Relaxed structures: C2/m In2Si2O7(010) on I-42d AgGaSe2(110)

3 cells of In2Si2O7(010) on 2 of AgGaSe2(110), with [100] along [1-11]; the film is strained by +4.2% and −2.8% in the plane and +0.0% along its normal. The learned potential PET-MAD placed the film on the substrate, for up to three pairs of terminations. DFT then relaxed up to 6 Å on each side of the interface, with the rest of the substrate held and the rest of the film rigid, and the same atoms of each slab alone.

The interface (22 Ag, 22 Ga, 30 In, 105 O, 44 Se and 30 Si atoms), relaxed in r2SCAN+rVV10:
253
Lattice="6.9204 0 0 3.4195 13.3908 0 0 0 57.6" pbc="T T F"
Se 2.889 6.029 6.945
Se 8.059 12.725 6.945
Se 6.92 2.494 7.606
Se 5.17 9.19 7.606
Ga 6.448 0.194 8.062
Ag 2.323 3.78 8.051
Ga 4.698 6.889 8.062
Ag 7.493 10.475 8.051
Ag 2.001 6.541 9.362
Ag 7.171 13.237 9.362
Se 6.27 5.834 9.511
Se 4.52 12.53 9.511
Ga 6.018 3.424 9.62
Ga 4.267 10.119 9.62
Se 3.772 2.532 9.809
Se 8.942 9.227 9.809
Se 7.193 2.64 11.605
Se 5.442 9.336 11.605
Ag 6.903 0.014 11.75
Ga 2.578 3.336 11.74
Ag 5.152 6.709 11.75
Ga 7.748 10.031 11.74
Se 2.694 5.754 11.832
Se 7.864 12.449 11.832
Se 3.589 2.408 13.72
Se 8.759 9.103 13.72
Ga 3.46 0 13.85
Ag 6.045 3.348 13.85
Ga 1.71 6.695 13.85
Ag 4.295 10.043 13.85
Se 6.333 5.961 13.98
Se 4.583 12.657 13.98
Se 2.873 5.961 15.835
Se 8.043 12.657 15.835
Ga 0 0 15.965
Ag 2.585 3.348 15.965
Ga 5.17 6.695 15.965
Ag 7.755 10.043 15.965
Se 7.05 2.408 16.095
Se 5.299 9.103 16.095
Se 6.174 5.755 17.95
Se 4.424 12.451 17.95
Ag 3.46 0 18.08
Ga 6.045 3.348 18.08
Ag 1.71 6.695 18.08
Ga 4.295 10.043 18.08
Se 3.748 2.614 18.21
Se 8.918 9.309 18.21
Se 7.209 2.614 20.064
Se 5.458 9.309 20.064
Ag 0 0 20.194
Ga 2.585 3.348 20.194
Ag 5.17 6.695 20.194
Ga 7.755 10.043 20.194
Se 2.714 5.755 20.324
Se 7.884 12.451 20.324
Se 3.589 2.408 22.179
Se 8.759 9.103 22.179
Ga 3.46 0 22.309
Ag 6.045 3.348 22.309
Ga 1.71 6.695 22.309
Ag 4.295 10.043 22.309
Se 6.333 5.961 22.439
Se 4.583 12.657 22.439
Se 2.954 5.898 24.226
Se 8.105 12.465 24.166
Ga 5.216 6.763 24.422
Ga 10.322 13.385 24.436
Ag 2.576 3.198 24.52
Se 5.431 9.187 24.492
Se 6.954 2.407 24.571
Ag 8.034 9.78 24.728
Ag 3.239 0.215 25.933
Ag 8.527 6.949 26.166
Se 6.185 5.844 26.399
Ga 5.895 3.438 26.486
Ga 4.459 10.196 26.456
Se 4.344 12.587 26.523
Se 3.627 2.615 26.855
Se 9.24 9.317 27.03
Se 5.999 9.098 28.082
Se 7.915 12.786 28.208
Se 3.395 5.884 28.319
Se 6.934 3.005 28.583
Ga 2.247 3.797 28.586
Ga 7.897 10.52 28.726
Ag 6.915 0.341 29.002
Ag 7.943 6.504 28.974
In 3.479 0.277 30.4
O 2.621 3.587 30.428
In 4.676 4.924 30.37
In 5.235 9.172 30.466
O 7.779 10.243 30.531
O 4.899 12.769 30.504
O 5.337 1.323 30.615
O 6.543 5.955 30.575
O 3.402 8.3 30.636
O 7.411 2.556 31.804
Si 2.063 2.941 31.848
O 9.755 11.567 31.764
Si 5.825 2.155 31.896
O 5.046 3.599 31.949
Si 8.214 11.068 31.881
Si 4.402 12.007 31.851
O 2.887 1.552 31.992
O 4.005 6.079 31.994
Si 6.933 6.668 31.991
Si 3.143 7.465 31.986
O 6.124 8.077 32.013
O 5.196 10.575 31.977
O 7.332 12.425 32.029
O 8.507 7.014 32.092
O 2.359 3.906 33.132
O 7.889 10.17 33.195
O 4.689 12.829 33.229
O 5.519 1.352 33.291
O 6.567 5.765 33.291
O 3.578 8.313 33.314
In 3.415 0.346 33.637
In 4.512 4.807 33.623
In 5.705 9.332 33.649
In 6.864 0.361 34.577
In 7.979 4.806 34.564
In 9.155 9.271 34.594
O 2.049 1.32 34.912
O 5.886 3.852 34.915
O 3.166 5.753 34.928
O 7.037 8.332 34.924
O 4.328 10.258 34.911
O 8.183 12.77 34.913
O 6.397 1.606 36.249
O 7.536 6.07 36.249
O 8.676 10.533 36.249
Si 2.39 2.179 36.251
O 3.968 2.588 36.251
Si 5.548 2.988 36.25
O 1.534 3.556 36.252
Si 3.53 6.643 36.251
O 5.108 7.052 36.251
Si 6.688 7.451 36.25
O 2.673 8.02 36.252
Si 4.67 11.106 36.251
O 6.247 11.516 36.251
Si 7.827 11.915 36.25
O 3.813 12.483 36.252
O 2.046 1.319 37.592
O 5.893 3.847 37.592
O 3.186 5.782 37.592
O 7.033 8.311 37.592
O 4.326 10.246 37.592
O 8.173 12.774 37.592
In 6.859 0.352 37.918
In 7.999 4.815 37.918
In 9.139 9.279 37.918
In 3.399 0.349 38.892
In 4.538 4.812 38.892
In 5.678 9.276 38.892
O 5.507 1.318 39.219
O 2.431 3.849 39.218
O 6.647 5.782 39.219
O 3.571 8.312 39.218
O 7.787 10.246 39.219
O 4.711 12.776 39.218
O 2.937 1.606 40.558
Si 5.85 2.179 40.56
O 7.428 2.588 40.56
Si 2.088 2.988 40.559
O 4.994 3.556 40.56
O 4.076 6.07 40.558
Si 6.99 6.643 40.56
O 8.568 7.052 40.56
Si 3.228 7.451 40.559
O 6.133 8.02 40.56
O 5.216 10.533 40.558
Si 8.13 11.106 40.56
O 9.708 11.516 40.56
Si 4.367 11.915 40.559
O 7.273 12.483 40.56
O 5.507 1.319 41.901
O 2.433 3.847 41.901
O 6.646 5.782 41.901
O 3.573 8.311 41.901
O 7.786 10.246 41.901
O 4.713 12.774 41.901
In 3.399 0.352 42.227
In 4.538 4.815 42.227
In 5.678 9.279 42.227
In 6.859 0.349 43.201
In 7.999 4.812 43.201
In 9.139 9.276 43.201
O 2.047 1.318 43.528
O 5.891 3.849 43.527
O 3.187 5.782 43.528
O 7.031 8.312 43.527
O 4.327 10.246 43.528
O 8.171 12.776 43.527
O 6.397 1.606 44.867
Si 2.39 2.179 44.869
O 3.968 2.588 44.869
Si 5.548 2.988 44.868
O 1.534 3.556 44.87
O 7.536 6.07 44.867
Si 3.53 6.643 44.869
O 5.108 7.052 44.869
Si 6.688 7.451 44.868
O 2.673 8.02 44.87
O 8.676 10.533 44.867
Si 4.67 11.106 44.869
O 6.247 11.516 44.869
Si 7.827 11.915 44.868
O 3.813 12.483 44.87
O 2.04 1.299 46.191
O 5.899 3.869 46.189
O 3.18 5.763 46.191
O 7.039 8.332 46.189
O 4.32 10.227 46.191
O 8.179 12.796 46.189
In 6.859 0.352 46.557
In 7.999 4.816 46.557
In 9.139 9.28 46.557
In 3.401 0.353 47.463
In 4.541 4.816 47.463
In 5.681 9.28 47.463
O 5.606 1.232 47.977
O 2.33 3.935 47.978
O 6.746 5.696 47.977
O 3.47 8.399 47.978
O 7.886 10.159 47.977
O 4.61 12.862 47.978
O 2.851 1.644 49.045
O 5.084 3.521 49.044
O 3.991 6.108 49.045
O 6.224 7.985 49.044
O 5.131 10.572 49.045
O 7.364 12.449 49.044
Si 5.862 2.11 49.332
Si 2.075 3.056 49.333
Si 7.001 6.574 49.332
Si 3.215 7.52 49.333
Si 8.141 11.038 49.332
Si 4.355 11.983 49.333
O 7.429 2.582 49.563
O 8.569 7.046 49.563
O 9.709 11.51 49.563
In 3.398 0.35 50.557
In 4.538 4.814 50.557
In 5.678 9.277 50.557
O 5.199 1.396 50.658
O 2.736 3.771 50.66
O 6.339 5.86 50.658
O 3.876 8.235 50.66
O 7.478 10.323 50.658
O 5.016 12.698 50.66

The strained slab of C2/m In2Si2O7(010) alone (30 In, 105 O and 30 Si atoms), relaxed in r2SCAN+rVV10:
165
Lattice="6.9204 0 0 3.4195 13.3908 0 0 0 33.6" pbc="T T F"
O 5.196 1.407 6.702
O 2.729 3.773 6.7
O 6.335 5.87 6.703
O 3.87 8.237 6.701
O 7.476 10.334 6.702
O 5.009 12.701 6.7
In 3.392 0.358 6.8
In 4.532 4.822 6.8
In 5.672 9.286 6.799
O 7.424 2.59 7.797
O 8.563 7.053 7.797
O 9.703 11.517 7.797
Si 5.857 2.12 8.028
Si 2.069 3.06 8.027
Si 6.997 6.584 8.028
Si 3.209 7.524 8.028
Si 8.137 11.048 8.028
Si 4.349 11.988 8.027
O 2.841 1.643 8.314
O 5.086 3.538 8.314
O 3.981 6.107 8.313
O 6.226 8.002 8.314
O 5.121 10.57 8.313
O 7.366 12.465 8.314
O 5.604 1.251 9.391
O 2.324 3.93 9.389
O 6.743 5.715 9.392
O 3.464 8.394 9.389
O 7.884 10.179 9.392
O 4.604 12.858 9.389
In 3.402 0.363 9.898
In 4.542 4.826 9.898
In 5.682 9.29 9.898
In 6.857 0.357 10.805
In 7.997 4.821 10.805
In 9.137 9.284 10.805
O 2.04 1.305 11.17
O 5.899 3.874 11.169
O 3.18 5.769 11.17
O 7.039 8.337 11.169
O 4.32 10.232 11.169
O 8.178 12.801 11.169
O 6.397 1.613 12.49
Si 2.39 2.186 12.492
O 3.968 2.595 12.492
Si 5.548 2.994 12.491
O 1.533 3.563 12.492
O 7.536 6.076 12.49
Si 3.53 6.649 12.492
O 5.107 7.059 12.492
Si 6.688 7.458 12.491
O 2.673 8.026 12.492
O 8.676 10.54 12.49
Si 4.669 11.113 12.492
O 6.247 11.522 12.492
Si 7.827 11.922 12.491
O 3.813 12.49 12.492
O 2.046 1.325 13.833
O 5.893 3.854 13.833
O 3.186 5.789 13.833
O 7.033 8.317 13.833
O 4.326 10.253 13.833
O 8.173 12.781 13.833
In 6.859 0.359 14.159
In 7.999 4.822 14.159
In 9.138 9.286 14.159
In 3.398 0.355 15.133
In 4.538 4.819 15.133
In 5.678 9.282 15.133
O 5.507 1.325 15.46
O 2.431 3.856 15.459
O 6.647 5.789 15.46
O 3.571 8.319 15.459
O 7.787 10.252 15.46
O 4.711 12.783 15.459
O 2.936 1.613 16.799
Si 5.85 2.186 16.801
O 7.428 2.595 16.801
Si 2.087 2.994 16.8
O 4.994 3.563 16.801
O 4.076 6.076 16.799
Si 6.99 6.649 16.801
O 8.568 7.059 16.801
Si 3.227 7.458 16.8
O 6.133 8.026 16.801
O 5.216 10.54 16.799
Si 8.13 11.113 16.801
O 9.708 11.522 16.801
Si 4.367 11.922 16.8
O 7.273 12.49 16.801
O 5.507 1.325 18.142
O 2.433 3.854 18.142
O 6.646 5.789 18.142
O 3.573 8.317 18.142
O 7.786 10.253 18.142
O 4.713 12.781 18.142
In 3.398 0.359 18.468
In 4.538 4.822 18.468
In 5.678 9.286 18.468
In 6.859 0.355 19.442
In 7.999 4.819 19.442
In 9.138 9.282 19.442
O 2.047 1.325 19.769
O 5.891 3.856 19.768
O 3.187 5.789 19.769
O 7.031 8.319 19.768
O 4.327 10.252 19.769
O 8.171 12.783 19.768
O 6.397 1.613 21.108
Si 2.39 2.186 21.11
O 3.968 2.595 21.11
Si 5.548 2.994 21.109
O 1.533 3.563 21.11
O 7.536 6.076 21.108
Si 3.53 6.649 21.11
O 5.107 7.059 21.11
Si 6.688 7.458 21.109
O 2.673 8.026 21.11
O 8.676 10.54 21.108
Si 4.669 11.113 21.11
O 6.247 11.522 21.11
Si 7.827 11.922 21.109
O 3.813 12.49 21.11
O 2.04 1.306 22.432
O 5.899 3.875 22.43
O 3.18 5.77 22.432
O 7.039 8.339 22.43
O 4.32 10.233 22.432
O 8.179 12.803 22.43
In 6.859 0.359 22.798
In 7.999 4.823 22.798
In 9.139 9.286 22.798
In 3.401 0.359 23.704
In 4.541 4.823 23.704
In 5.681 9.287 23.704
O 5.606 1.239 24.217
O 2.33 3.942 24.219
O 6.746 5.702 24.217
O 3.47 8.406 24.219
O 7.886 10.166 24.217
O 4.61 12.869 24.219
O 2.851 1.651 25.286
O 5.084 3.528 25.285
O 3.991 6.115 25.286
O 6.224 7.992 25.285
O 5.131 10.578 25.286
O 7.364 12.455 25.285
Si 5.861 2.117 25.573
Si 2.075 3.063 25.573
Si 7.001 6.581 25.573
Si 3.215 7.526 25.573
Si 8.141 11.044 25.573
Si 4.355 11.99 25.573
O 7.429 2.589 25.804
O 8.569 7.053 25.804
O 9.709 11.517 25.804
In 3.398 0.357 26.797
In 4.538 4.821 26.797
In 5.678 9.284 26.797
O 5.199 1.403 26.899
O 2.736 3.778 26.901
O 6.338 5.867 26.899
O 3.876 8.242 26.901
O 7.478 10.33 26.899
O 5.015 12.705 26.901
